Relaxed point defects in In2SnTe (I-42d)

Each is one defect in a periodic cell, named by the atoms that it adds and removes. Nearby atoms may have rearranged, and its site needn't be the most stable one. Unless it was free, the lattice is the bulk crystal's, which may come from another functional.

One Te vacancy (In24Sn12Te11, charge +2), relaxed in r2SCAN+rVV10:
47
Lattice="3.2829 -9.8488 -6.6565 3.2829 9.8488 -6.6565 9.8488 -3.2829 6.6565" pbc="T T T"
Sn 6.458 -3.312 -10.079
In 8.41 -2.028 -8.634
In 4.695 1.999 -8.617
In 4.958 -4.852 -8.315
Te 6.597 -6.576 -6.662
Sn 9.81 -3.247 -6.592
Sn 3.281 3.256 -6.597
In 4.82 -8.246 -5.06
In 14.881 -4.872 -5.062
In 11.359 -1.551 -5.05
In 8.308 -4.94 -4.969
In 4.827 4.959 -5.041
In 4.533 -1.869 -4.709
In 8.582 1.89 -4.669
Te 6.598 -9.838 -3.379
Sn 3.367 -6.559 -3.407
Te 13.057 -3.277 -3.413
Sn 9.844 -6.563 -3.321
Te 6.548 -3.332 -3.261
Sn 3.266 0.088 -3.257
Te 13.13 3.256 -3.337
Te 6.536 3.357 -3.277
Sn 9.833 6.539 -3.326
Sn 9.861 -0.082 -3.242
In 11.502 -11.627 -1.729
In 8.228 -8.106 -1.657
In 11.475 -5.035 -1.67
In 1.626 -1.546 -1.677
In 4.882 -5.086 -1.604
In 8.167 -1.545 -1.604
In 4.989 1.515 -1.62
In 11.503 1.515 -1.63
In 8.198 5.099 -1.599
Sn 13.146 -6.58 -0.068
Te 9.883 -9.862 -0.038
Sn 6.591 -6.571 -0.017
Te 3.299 -3.259 -0.014
Te 9.849 -3.298 0.006
Sn 6.606 0.021 0.044
Te 9.849 3.295 -0.015
In 11.613 -8.208 1.633
In 8.087 -4.925 1.678
In 11.567 -1.668 1.675
In 5.093 -1.649 1.658
In 8.104 1.686 1.678
Te 9.849 0.018 3.314
Sn 9.851 -3.27 6.595

One Te vacancy (In24Sn12Te11, charge -2), relaxed in r2SCAN+rVV10:
47
Lattice="3.2829 -9.8488 -6.6565 3.2829 9.8488 -6.6565 9.8488 -3.2829 6.6565" pbc="T T T"
Sn 6.642 -3.276 -10.036
Sn 6.486 3.263 -9.942
In 4.956 -4.667 -8.29
In 7.591 -1.164 -8.329
In 5.465 1.146 -8.287
Sn 9.507 -2.911 -6.819
Sn 3.541 2.949 -6.814
Te 6.582 6.489 -6.651
Sn 3.343 -9.841 -6.626
Te 6.652 -6.447 -6.621
Sn 3.637 -2.908 -6.504
Sn 9.534 2.865 -6.468
In 14.862 -5.004 -5.056
In 11.391 -1.585 -5.124
In 5.421 -1.013 -5.069
In 7.752 0.956 -5.062
In 4.826 -8.073 -5.01
In 4.769 4.779 -5.029
In 8.423 -4.71 -4.921
Te 6.531 -9.809 -3.367
Te 13.124 -3.275 -3.423
Sn 3.319 -0.086 -3.376
Sn 9.83 -0.052 -3.374
Sn 9.855 -6.487 -3.257
Te 6.563 3.215 -3.336
Te 13.109 3.269 -3.338
Sn 9.772 6.595 -3.288
Te 6.51 -3.269 -3.235
In 11.569 -11.635 -1.698
In 11.591 1.349 -1.702
In 4.84 1.53 -1.659
In 7.971 5.192 -1.656
In 8.131 -8.036 -1.629
In 4.969 -5.206 -1.612
In 11.597 -5.038 -1.59
In 1.668 -1.556 -1.648
In 8.286 -1.608 -1.61
Sn 6.58 0.014 -0.056
Te 9.784 3.276 -0.11
Te 9.998 -9.738 -0.046
Te 9.75 -3.444 0.136
In 5.039 -1.612 1.629
In 11.833 -8.012 1.658
In 7.795 -5.125 1.734
In 11.649 -1.678 1.652
In 8.023 1.686 1.667
Te 9.886 0.067 3.312

One Te vacancy (In24Sn12Te11, charge -3, atomic moments summing to 0.5 μB), relaxed in r2SCAN+rVV10:
47
Lattice="3.2829 -9.8488 -6.6565 3.2829 9.8488 -6.6565 9.8488 -3.2829 6.6565" pbc="T T T"
Sn 6.605 -3.266 -9.977
Te 9.768 -0.003 -9.973
Sn 6.512 3.27 -9.915
In 4.891 -4.695 -8.278
In 7.465 -1.209 -8.154
In 5.54 1.216 -8.163
Sn 9.504 -2.928 -6.793
Sn 3.537 2.996 -6.789
Te 6.63 -6.483 -6.645
Te 6.597 6.502 -6.629
Sn 3.546 -2.991 -6.46
Sn 9.633 2.939 -6.457
In 7.644 1.106 -5.256
In 5.532 -1.153 -5.234
In 4.824 -8.096 -4.987
In 14.868 -4.98 -5.026
In 11.324 -1.59 -5.047
In 4.754 4.829 -4.995
In 8.403 -4.75 -4.935
Sn 3.425 -0.166 -3.472
Sn 9.729 0.1 -3.469
Te 13.142 -3.234 -3.379
Sn 9.862 -6.507 -3.275
Te 6.556 3.261 -3.317
Te 13.125 3.274 -3.304
Sn 9.794 6.56 -3.296
Te 6.526 -3.281 -3.241
In 11.549 -11.653 -1.683
In 8.128 -8.05 -1.659
In 1.729 -1.518 -1.675
In 8.291 -1.541 -1.671
In 11.562 1.32 -1.719
In 4.848 1.499 -1.694
In 5.013 -5.192 -1.598
In 11.619 -5.061 -1.62
In 7.975 5.2 -1.642
Te 9.8 3.287 -0.091
Te 9.934 -9.795 -0.039
Sn 0.074 -0.003 0.023
Sn 6.572 0.004 -0.045
Te 9.806 -3.375 0.07
In 11.749 -8.093 1.665
In 7.914 -5.064 1.686
In 11.694 -1.702 1.662
In 5.04 -1.604 1.673
In 8.038 1.679 1.651
Te 9.876 0.017 3.294

One Sn vacancy (In24Sn11Te12, charge +4), relaxed in r2SCAN+rVV10:
47
Lattice="3.2829 -9.8488 -6.6565 3.2829 9.8488 -6.6565 9.8488 -3.2829 6.6565" pbc="T T T"
Sn 6.803 -3.356 -9.924
Sn 6.376 3.308 -9.867
In 4.962 -4.688 -8.252
In 4.858 1.613 -8.262
In 8.208 -1.648 -8.243
Te 6.598 -6.531 -6.69
Sn 3.305 -3.165 -6.657
Sn 9.874 3.243 -6.668
Sn 9.774 -3.263 -6.636
Te 6.555 0.013 -6.596
Te 13.167 -0.021 -6.624
Te 6.573 6.503 -6.616
In 11.342 -1.66 -5.023
In 8.367 1.637 -4.984
In 4.804 4.782 -5.033
In 8.27 -4.857 -4.928
In 4.752 -1.569 -4.92
In 5.171 -7.764 -4.564
In 14.547 -5.442 -4.602
Te 13.087 -3.327 -3.367
Sn 9.857 -0.029 -3.361
Te 13.137 3.188 -3.371
Sn 9.788 6.356 -3.429
Te 6.625 -9.895 -3.34
Sn 9.802 -6.529 -3.338
Te 6.491 -3.242 -3.297
Sn 3.286 0.239 -3.328
Te 6.586 3.258 -3.343
In 11.042 -11.211 -2.191
In 2.052 -1.889 -2.073
In 8.255 -8.108 -1.657
In 4.953 -5.086 -1.657
In 8.215 -1.518 -1.695
In 11.509 1.425 -1.694
In 11.424 -5.055 -1.649
In 5.029 1.518 -1.59
In 8.08 5.082 -1.645
Te 9.858 3.294 -0.153
Te 9.841 -3.263 -0.009
Sn 13.099 -0.07 -0.016
Sn 6.661 0.001 0.018
In 11.709 -8.198 1.565
In 8.178 -4.974 1.576
In 5.113 -1.663 1.599
In 11.479 -1.583 1.648
In 8.064 1.79 1.608
Te 9.861 0.18 3.316

One Sn vacancy (In24Sn11Te12, charge -4), relaxed in r2SCAN+rVV10:
47
Lattice="3.2829 -9.8488 -6.6565 3.2829 9.8488 -6.6565 9.8488 -3.2829 6.6565" pbc="T T T"
Sn 6.455 -3.011 -10.226
In 4.926 -4.656 -8.503
In 8.203 -1.833 -8.379
In 4.934 1.833 -8.403
Te 6.471 -6.522 -6.768
Sn 9.844 -3.319 -6.662
Te 13.153 -0.155 -6.676
Te 6.511 -0.027 -6.643
Sn 3.345 3.333 -6.649
In 4.469 -8.715 -5.602
In 15.271 -4.346 -5.505
In 8.289 -5.004 -5.047
In 11.321 -1.65 -4.957
In 8.317 1.639 -5.014
In 4.83 5.079 -5.001
In 4.631 -1.612 -4.931
Sn 3.415 -6.816 -3.584
Te 6.524 -3.294 -3.354
Te 6.539 -9.831 -3.337
Sn 9.841 -6.601 -3.325
Te 13.092 -3.276 -3.315
Sn 9.796 -0.004 -3.296
Te 6.544 3.309 -3.325
Sn 3.042 -0.124 -3.128
In 4.851 -5.18 -1.763
In 4.835 1.501 -1.701
In 11.508 1.528 -1.686
In 8.29 5.073 -1.683
In 8.234 -8.195 -1.639
In 11.452 -5.018 -1.65
In 8.126 -1.495 -1.612
In 12.098 -11.989 -1.126
In 1.221 -1.279 -1.096
Sn 6.584 -6.573 -0.038
Sn 13.084 -6.613 -0.012
Te 3.434 -3.236 0.02
Te 9.821 -3.245 0.046
Te 9.971 3.365 0.008
Sn 6.51 0.068 0.057
In 8.177 1.707 1.612
In 11.573 -8.326 1.681
In 8.006 -4.941 1.742
In 11.696 -1.594 1.737
In 5.186 -1.656 1.867
Te 9.88 -6.568 3.305
Te 9.822 0.021 3.303
Sn 6.852 -3.172 3.58

One Sn vacancy (In24Sn11Te12, charge +2), relaxed in r2SCAN+rVV10:
47
Lattice="3.2829 -9.8488 -6.6565 3.2829 9.8488 -6.6565 9.8488 -3.2829 6.6565" pbc="T T T"
Sn 6.75 -3.368 -10.042
Sn 6.357 3.308 -9.83
In 4.901 -4.632 -8.349
In 8.165 -1.747 -8.269
In 4.804 1.541 -8.289
Te 6.582 -6.472 -6.723
Sn 9.856 -3.26 -6.651
Sn 3.287 -3.145 -6.663
Te 6.481 6.627 -6.672
Te 13.151 0.025 -6.586
Sn 9.83 3.284 -6.641
Te 6.468 -0.082 -6.54
In 8.282 -4.828 -4.954
In 8.406 1.501 -5.035
In 4.936 4.767 -5.029
In 11.518 -1.821 -4.943
In 4.551 -1.593 -4.729
In 5.168 -7.718 -4.575
Te 13.423 -3.493 -3.584
Sn 9.842 -6.495 -3.365
Sn 9.9 -0.176 -3.395
Sn 9.76 6.36 -3.444
Te 6.615 -9.865 -3.329
Te 6.483 -3.252 -3.274
Te 6.614 3.115 -3.347
Te 13.15 3.265 -3.278
Sn 2.906 -0.02 -3
In 11.008 -11.23 -2.13
In 11.572 -4.989 -1.793
In 11.491 1.4 -1.769
In 8.251 -8.035 -1.656
In 4.88 1.43 -1.653
In 8.11 4.97 -1.651
In 4.876 -5.022 -1.612
In 8.231 -1.542 -1.646
In 1.074 -1.386 -1.204
Te 9.956 3.278 -0.142
Te 9.919 -3.279 -0.021
Sn 6.637 0.048 -0.014
Sn 13.126 -0.044 -0.022
In 12.22 4.69 1.113
In 11.692 -8.117 1.646
In 8.217 -4.98 1.601
In 5.096 -1.653 1.567
In 8.109 1.802 1.584
In 11.626 -1.635 1.724
Te 9.832 0.139 3.307

One Sn vacancy (In24Sn11Te12, charge -2), loosely relaxed in r2SCAN+rVV10:
47
Lattice="3.2829 -9.8488 -6.6565 3.2829 9.8488 -6.6565 9.8488 -3.2829 6.6565" pbc="T T T"
Sn 6.407 -2.992 -10.229
Te 9.863 -0.066 -9.928
In 4.896 -4.713 -8.508
In 8.15 -1.877 -8.336
In 4.91 1.808 -8.347
Te 6.457 -6.553 -6.725
Te 13.263 -0.243 -6.688
Sn 3.307 3.392 -6.679
Sn 9.82 -3.32 -6.617
Te 6.504 -0.035 -6.63
In 4.647 -8.821 -5.351
In 15.05 -4.241 -5.317
In 4.779 5.148 -5.062
In 8.299 -5.036 -5.017
In 11.318 -1.595 -4.987
In 8.271 1.666 -5.007
In 4.722 -1.712 -4.95
Sn 3.359 -6.84 -3.554
Te 6.508 3.387 -3.383
Sn 9.851 -6.625 -3.295
Te 6.574 -3.311 -3.314
Te 13.013 -3.239 -3.259
Sn 3.312 0.071 -3.306
Sn 9.812 0.061 -3.32
Sn 9.887 6.496 -3.28
In 4.872 -5.184 -1.79
In 4.948 1.606 -1.654
In 11.525 1.61 -1.729
In 8.293 -8.246 -1.61
In 11.422 -5.038 -1.603
In 8.189 -1.476 -1.621
In 8.204 5.014 -1.623
In 1.501 -0.723 -1.286
Te 3.27 -3.125 -0.124
Sn 6.591 -6.619 -0.043
Sn 13.095 -6.628 -0.014
Te 9.957 3.363 0.031
Te 9.825 -3.247 0.079
Sn 6.581 0.082 0.055
In 11.59 -8.305 1.68
In 8.081 -5.036 1.723
In 5.105 -1.648 1.716
In 11.664 -1.529 1.686
In 8.212 1.652 1.715
Te 9.993 -6.443 3.417
Te 9.797 -0.149 3.45
In 8.565 -2.613 5.298

One Sn vacancy (In24Sn11Te12, charge -3, atomic moments summing to 0.6 μB), relaxed in r2SCAN+rVV10:
47
Lattice="3.2829 -9.8488 -6.6565 3.2829 9.8488 -6.6565 9.8488 -3.2829 6.6565" pbc="T T T"
Sn 6.481 -3.016 -10.217
In 4.92 -4.649 -8.513
In 8.207 -1.826 -8.362
In 4.927 1.804 -8.396
Te 6.469 -6.496 -6.755
Sn 9.853 -3.319 -6.653
Te 13.165 -0.154 -6.668
Sn 3.329 3.321 -6.657
Te 6.499 -0.038 -6.634
In 4.503 -8.693 -5.607
In 15.275 -4.387 -5.525
In 8.283 -4.984 -5.036
In 11.341 -1.664 -4.953
In 8.302 1.637 -5.02
In 4.821 5.049 -5.008
In 4.622 -1.638 -4.926
Sn 3.385 -6.816 -3.577
Te 6.532 -9.828 -3.342
Sn 9.834 -6.592 -3.327
Te 6.519 -3.29 -3.341
Te 13.124 -3.301 -3.333
Sn 9.792 -0.011 -3.316
Te 6.543 3.316 -3.33
Sn 3.068 -0.082 -3.136
In 4.857 -5.185 -1.775
In 11.443 -5.013 -1.657
In 4.844 1.531 -1.673
In 11.494 1.511 -1.698
In 8.289 5.058 -1.667
In 8.234 -8.191 -1.645
In 8.138 -1.501 -1.617
In 12.038 -11.995 -1.155
In 1.303 -1.241 -1.108
Sn 6.582 -6.577 -0.03
Sn 13.077 -6.607 -0.025
Te 3.411 -3.241 0.031
Sn 6.536 0.077 0.047
Te 9.977 3.351 0.011
Te 9.818 -3.252 0.051
In 8.177 1.713 1.631
In 11.573 -8.302 1.674
In 8.016 -4.953 1.748
In 11.672 -1.591 1.729
In 5.178 -1.625 1.842
Te 9.813 0.01 3.329
Te 9.893 -6.555 3.352
Sn 6.818 -3.185 3.559

One Sn vacancy (In24Sn11Te12, charge +1, atomic moments summing to 0.5 μB), relaxed in r2SCAN+rVV10:
47
Lattice="3.2829 -9.8488 -6.6565 3.2829 9.8488 -6.6565 9.8488 -3.2829 6.6565" pbc="T T T"
Sn 6.612 -3.271 -10.18
Te 9.882 -0.079 -10.002
Sn 6.35 3.257 -9.868
In 4.931 -4.629 -8.387
In 8.137 -1.864 -8.321
In 4.81 1.553 -8.245
Te 6.574 -6.5 -6.726
Sn 9.863 -3.292 -6.66
Sn 3.291 -3.186 -6.675
Sn 9.833 3.259 -6.685
Te 6.51 -0.11 -6.569
Te 13.119 -0.022 -6.619
Sn 3.309 3.268 -6.643
In 15.455 -4.678 -5.462
In 8.296 -4.859 -4.954
In 8.394 1.522 -5.035
In 4.942 4.86 -5.014
In 11.441 -1.788 -4.921
In 4.587 -1.594 -4.785
In 5.135 -7.807 -4.622
Te 13.286 -3.451 -3.467
Sn 9.858 -6.52 -3.355
Sn 9.764 6.321 -3.422
Te 6.489 -3.27 -3.29
Sn 9.881 -0.116 -3.349
Te 6.616 3.158 -3.346
Sn 2.963 -0.062 -3.039
In 11.09 -11.343 -2.07
In 8.238 -8.08 -1.702
In 11.502 -4.986 -1.709
In 4.892 1.429 -1.683
In 11.525 1.432 -1.731
In 4.861 -5.054 -1.645
In 8.21 -1.542 -1.642
In 8.172 4.911 -1.588
In 1.055 -1.342 -1.248
Te 3.24 -3.206 -0.052
Te 10.06 3.329 -0.054
Te 9.877 -3.263 0.031
Sn 6.644 0.068 -0.004
In 11.675 -8.172 1.608
In 8.194 -5.034 1.61
In 5.131 -1.665 1.577
In 8.156 1.814 1.575
In 11.665 -1.633 1.738
Te 9.906 -6.606 3.346
Te 9.832 0.102 3.321

One Sn vacancy (In24Sn11Te12, charge -1, atomic moments summing to 0.5 μB), relaxed in r2SCAN+rVV10:
47
Lattice="3.2829 -9.8488 -6.6565 3.2829 9.8488 -6.6565 9.8488 -3.2829 6.6565" pbc="T T T"
Sn 6.476 -3.006 -10.226
Te 9.853 -0.057 -9.96
In 4.864 -4.701 -8.551
In 4.899 1.789 -8.354
In 8.156 -1.824 -8.322
Te 6.46 -6.532 -6.776
Sn 9.811 -3.315 -6.632
Te 13.206 -0.164 -6.637
Te 6.492 -0.023 -6.629
In 4.681 -8.745 -5.417
In 15.006 -4.365 -5.339
In 4.795 5.1 -5.084
In 8.28 -5.029 -5.037
In 4.701 -1.707 -4.952
In 11.292 -1.612 -4.971
In 8.275 1.661 -5.019
Sn 3.34 -6.847 -3.558
Te 6.523 3.384 -3.396
Sn 9.844 -6.607 -3.325
Te 6.571 -3.303 -3.338
Te 13.031 -3.256 -3.292
Sn 3.271 0.07 -3.311
Sn 9.8 0.06 -3.317
Sn 9.944 6.499 -3.263
In 4.931 -5.213 -1.821
In 8.263 -8.211 -1.658
In 4.946 1.599 -1.682
In 11.525 1.596 -1.733
In 11.42 -5.035 -1.63
In 8.186 -1.491 -1.629
In 8.205 5.03 -1.637
In 1.661 -0.862 -1.17
In 11.62 -12.313 -1.135
Te 3.355 -3.191 -0.075
Sn 6.613 -6.612 -0.019
Sn 13.098 -6.61 -0.042
Sn 6.581 0.08 0.025
Sn 13.139 0.082 -0.025
Te 9.928 3.333 0.013
Te 9.834 -3.252 0.059
In 11.617 -8.254 1.694
In 8.137 -5.034 1.735
In 5.159 -1.629 1.738
In 11.622 -1.526 1.693
In 8.189 1.632 1.717
Te 10.022 -6.438 3.482
Te 9.766 -0.152 3.468

One In vacancy (In23Sn12Te12, charge -3), relaxed in r2SCAN+rVV10:
47
Lattice="3.2829 -9.8488 -6.6565 3.2829 9.8488 -6.6565 9.8488 -3.2829 6.6565" pbc="T T T"
Te 9.692 0.051 -10.09
Sn 6.505 -3.215 -10.03
In 5.036 1.883 -8.482
In 8.247 -1.777 -8.377
In 4.948 -4.787 -8.317
Sn 9.816 -3.307 -6.651
Te 6.55 -0.014 -6.671
Te 13.091 -0.041 -6.686
Sn 3.365 3.282 -6.704
Te 6.44 -6.634 -6.648
Sn 3.673 -9.271 -6.148
In 8.265 -5.029 -5.085
In 15.028 -4.69 -5.094
In 11.334 -1.656 -4.986
In 4.746 -1.645 -4.991
In 8.347 1.637 -5.025
In 4.795 5.011 -5.018
Sn 3.573 -7.066 -3.806
Te 6.536 -3.33 -3.36
Sn 9.788 -6.608 -3.327
Te 13.078 -3.288 -3.294
Sn 9.82 -0.009 -3.307
Te 6.553 3.305 -3.341
Sn 3.227 -0.061 -3.243
In 4.726 -5.238 -1.877
In 8.1 -8.2 -1.723
In 8.132 -1.521 -1.657
In 11.511 1.516 -1.669
In 8.221 5.07 -1.665
In 11.456 -5.11 -1.647
In 4.858 1.575 -1.647
In 11.653 -11.771 -1.471
In 1.494 -1.363 -1.377
Sn 6.51 -6.544 -0.103
Sn 13.078 -6.64 0.045
Te 3.371 -3.274 -0.001
Te 9.837 -3.273 0.008
Sn 6.517 0.033 0.017
Te 9.911 3.335 0.008
In 8.026 -4.965 1.648
In 11.694 -1.636 1.677
In 8.104 1.663 1.655
In 11.659 -8.376 1.795
In 5.043 -1.584 1.8
Te 9.849 -0.01 3.312
Te 9.859 -6.526 3.35
Sn 6.653 -3.255 3.389

One In vacancy (In23Sn12Te12, charge -2, atomic moments summing to 0.6 μB), relaxed in r2SCAN+rVV10:
47
Lattice="3.2829 -9.8488 -6.6565 3.2829 9.8488 -6.6565 9.8488 -3.2829 6.6565" pbc="T T T"
Te 9.688 0.037 -10.086
Sn 6.504 -3.205 -10.031
In 8.252 -1.79 -8.37
In 4.963 1.784 -8.417
In 4.975 -4.825 -8.347
Sn 9.823 -3.318 -6.651
Te 13.072 -0.059 -6.683
Te 6.533 -0.044 -6.663
Sn 3.348 3.316 -6.694
Te 6.423 -6.656 -6.644
Sn 3.685 -9.23 -6.078
In 8.26 -5.041 -5.106
In 15.018 -4.663 -5.063
In 4.725 -1.68 -4.978
In 11.3 -1.651 -4.973
In 8.295 1.637 -5.016
In 4.802 5.031 -5.021
Sn 3.369 -7.034 -3.769
Te 6.544 -3.337 -3.367
Sn 9.776 -6.618 -3.347
Te 13.036 -3.3 -3.288
Sn 3.261 0.001 -3.273
Sn 9.795 0.01 -3.309
Te 6.55 3.334 -3.342
In 4.853 -5.32 -1.929
In 8.115 -8.222 -1.745
In 11.42 -5.123 -1.656
In 11.503 1.531 -1.687
In 8.24 5.076 -1.661
In 8.136 -1.525 -1.645
In 4.887 1.593 -1.638
In 11.677 -11.759 -1.451
In 1.628 -1.308 -1.357
Sn 6.551 -6.602 -0.067
Sn 13.109 -6.633 -0.017
Te 3.396 -3.325 -0.045
Te 9.838 -3.279 0.006
Sn 6.531 0.037 0.02
Te 9.933 3.353 0.015
In 8.122 1.675 1.649
In 11.604 -8.306 1.683
In 8.041 -4.959 1.664
In 11.67 -1.613 1.659
In 5.049 -1.59 1.784
Te 9.842 -0.008 3.314
Te 9.901 -6.497 3.399
Sn 6.673 -3.245 3.401

One interstitial Te atom (In24Sn12Te13, charge -2), loosely relaxed in r2SCAN+rVV10:
49
Lattice="3.2829 -9.8488 -6.6565 3.2829 9.8488 -6.6565 9.8488 -3.2829 6.6565" pbc="T T T"
Sn 6.601 3.238 -9.988
Sn 6.512 -3.424 -9.774
In 8.272 -1.788 -8.351
In 4.914 1.827 -8.271
In 5.009 -4.709 -7.747
Sn 9.97 -3.273 -6.699
Te 6.653 0.037 -6.668
Te 6.579 6.493 -6.615
Sn 3.223 3.196 -6.531
Sn 3.311 9.722 -6.546
Te 6.772 -6.459 -6.309
Sn 3.359 -3.063 -6.311
In 4.862 -8.25 -4.981
In 11.404 -1.594 -5.007
In 8.382 1.666 -4.952
In 14.952 -5.054 -4.86
In 4.746 4.901 -4.928
In 5.056 -1.472 -4.784
In 8.683 -4.836 -4.741
Sn 3.015 -0.041 -3.582
Sn 10.112 -6.844 -3.446
Te 6.658 -9.863 -3.335
Te 6.658 -3.305 -3.27
Te 13.195 -3.281 -3.332
Sn 9.891 0.017 -3.29
Te 6.581 3.342 -3.311
Te 13.098 3.28 -3.269
In 4.143 2.038 -2.106
In 8.383 5.27 -1.879
In 11.823 -5.388 -1.827
In 8.28 -8.054 -1.696
In 4.949 -5.1 -1.658
In 11.711 -11.577 -1.579
In 1.686 -1.56 -1.608
In 8.137 -1.329 -1.607
In 11.494 1.492 -1.559
Sn 5.87 0.206 -0.858
Te 9.83 -3.778 -0.576
Te 9.848 3.415 -0.116
Te 9.943 -9.81 0.025
Sn 6.618 -6.579 0.01
In 7.521 1.835 0.768
Te 8.727 -0.729 1.135
In 11.252 -1.956 1.243
In 5.234 -1.436 1.371
In 8.195 -4.89 1.565
In 11.64 -8.169 1.754
Sn 6.806 -3.005 3.128
Te 10.408 -0.08 3.958

One interstitial Te atom (In24Sn12Te13, charge -1, atomic moments summing to 0.6 μB), relaxed in r2SCAN+rVV10:
49
Lattice="3.2829 -9.8488 -6.6565 3.2829 9.8488 -6.6565 9.8488 -3.2829 6.6565" pbc="T T T"
Sn 6.574 -0.164 -13.157
Sn 6.546 -3.405 -9.817
In 8.238 -1.77 -8.319
In 4.921 1.829 -8.295
In 5.084 -4.827 -7.908
Sn 9.918 -3.262 -6.674
Te 6.602 0.036 -6.661
Sn 3.269 3.299 -6.604
Sn 3.418 -3.209 -6.452
Te 6.791 -6.568 -6.387
In 4.826 -8.238 -4.996
In 11.381 -1.586 -5.005
In 8.361 1.654 -4.98
In 4.786 4.97 -4.977
In 4.953 -1.538 -4.856
In 14.909 -5.056 -4.832
In 8.559 -4.825 -4.785
Sn 3.029 -0.031 -3.561
Sn 10.022 -6.747 -3.425
Te 6.6 3.379 -3.364
Te 6.606 -9.852 -3.328
Sn 3.309 -6.586 -3.344
Te 6.632 -3.269 -3.281
Te 13.17 -3.26 -3.331
Sn 9.887 0.04 -3.299
Te 13.114 3.303 -3.317
In 4.413 1.883 -2.105
In 11.8 -5.353 -1.832
In 8.317 5.291 -1.846
In 8.26 -8.067 -1.699
In 4.961 -5.089 -1.681
In 1.646 -1.524 -1.626
In 8.327 -1.481 -1.573
In 11.492 1.554 -1.607
In 11.582 -11.698 -1.492
Sn 6.09 0.068 -0.724
Te 9.914 -3.7 -0.405
Te 9.85 3.461 -0.139
Te 9.912 -9.815 0.018
Sn 6.61 -6.577 -0.001
Te 3.304 -3.313 -0.012
In 7.527 1.979 0.814
In 11.372 -1.778 1.317
Te 8.753 -0.538 1.264
In 5.14 -1.449 1.459
In 8.142 -4.887 1.593
In 11.643 -8.173 1.713
Sn 6.728 -3.038 3.155
Te 10.4 -0.343 4.009

One interstitial Sn atom (In24Sn13Te12, charge -2), relaxed in r2SCAN+rVV10:
49
Lattice="3.2829 -9.8488 -6.6565 3.2829 9.8488 -6.6565 9.8488 -3.2829 6.6565" pbc="T T T"
Sn 6.486 3.363 -9.887
Sn 6.415 -3.011 -9.716
In 8.713 -1.88 -8.531
In 4.76 -4.763 -8.246
In 5.076 1.598 -8.248
Sn 5.658 -0.988 -7.499
Te 6.463 -6.623 -6.761
Sn 9.95 -3.636 -6.725
Te 12.897 -0.152 -6.674
Sn 16.301 -3.256 -6.601
Sn 3.669 3.244 -6.479
Te 8.056 -0.434 -6.098
In 8.174 -4.98 -5.053
In 4.475 -1.732 -5.059
In 4.641 -8.09 -4.996
In 10.968 -1.672 -5.049
In 14.76 -4.762 -4.841
In 4.798 5.196 -4.793
In 8.674 2.006 -4.727
Te 6.632 -9.679 -3.507
Te 6.501 -3.173 -3.464
Sn 9.768 -6.536 -3.37
Te 12.912 -3.115 -3.37
Sn 3.129 0 -3.384
Sn 9.829 6.555 -3.354
Te 6.546 3.31 -3.29
Sn 10.065 0.16 -3.158
In 11.476 -5.032 -1.752
In 8.241 -1.422 -1.775
In 4.885 1.443 -1.766
In 11.434 -11.61 -1.674
In 4.945 -4.904 -1.729
In 8.203 -8.03 -1.611
In 1.591 -1.447 -1.588
In 8.45 4.814 -1.625
In 11.878 1.416 -1.475
Te 9.916 -3.15 -0.095
Sn 6.577 0.017 -0.085
Sn 6.621 -6.356 -0.048
Te 3.293 -3.211 -0.016
Sn 12.767 -6.742 0.054
Te 10.07 3.145 0.094
In 8.187 -4.753 1.592
In 5.098 -1.592 1.621
In 11.632 -1.485 1.638
In 8.016 1.715 1.592
In 11.342 -8.391 1.707
Te 9.814 -6.494 3.348
Te 9.747 0.04 3.284

One interstitial Sn atom (In24Sn13Te12, charge +1, atomic moments summing to 0.5 μB), relaxed in r2SCAN+rVV10:
49
Lattice="3.2829 -9.8488 -6.6565 3.2829 9.8488 -6.6565 9.8488 -3.2829 6.6565" pbc="T T T"
Sn 6.557 -0.033 -13.278
Sn 6.557 -3.278 -9.962
Te 9.843 -0.018 -9.999
Sn 6.515 3.219 -9.977
In 4.978 -4.801 -8.275
In 8.204 -1.758 -8.315
In 4.885 1.697 -8.318
Te 6.568 -6.629 -6.668
Te 6.585 6.542 -6.657
Sn 9.836 -3.259 -6.647
Te 6.6 0.027 -6.634
Te 13.113 -0.042 -6.628
Sn 9.869 3.268 -6.649
In 8.311 -4.954 -5.06
In 4.787 -1.639 -5.083
In 4.786 -8.227 -4.975
In 14.886 -4.957 -4.972
In 4.767 4.986 -5.007
In 11.33 -1.645 -4.941
In 8.341 1.699 -4.919
Te 6.411 -3.435 -3.456
Te 13.093 -3.324 -3.347
Sn 9.832 0.011 -3.259
Te 6.558 3.374 -3.346
Sn 9.695 -6.512 -3.243
Sn 3.471 -0.086 -3.212
In 7.981 -1.645 -1.868
In 11.72 1.704 -1.894
In 11.478 -5.065 -1.677
In 5.051 1.586 -1.659
In 8.211 5.119 -1.66
In 11.499 -11.645 -1.607
In 8.171 -8.168 -1.616
In 4.869 -5.155 -1.638
In 1.686 -1.482 -1.602
Te 9.842 3.287 -0.069
Sn 13.12 -6.587 -0.041
Te 9.892 -3.199 -0.031
Sn 6.582 -0.035 0.025
Sn 9.87 0.035 -0.014
Sn 13.118 0.022 -0.031
In 11.666 -8.259 1.619
In 8.084 -4.842 1.58
In 5.053 -1.685 1.707
In 7.987 1.725 1.814
In 11.795 -1.675 1.881
Te 10.004 -6.401 3.142
Sn 6.612 -3.288 3.339
Te 9.846 -0.013 3.455
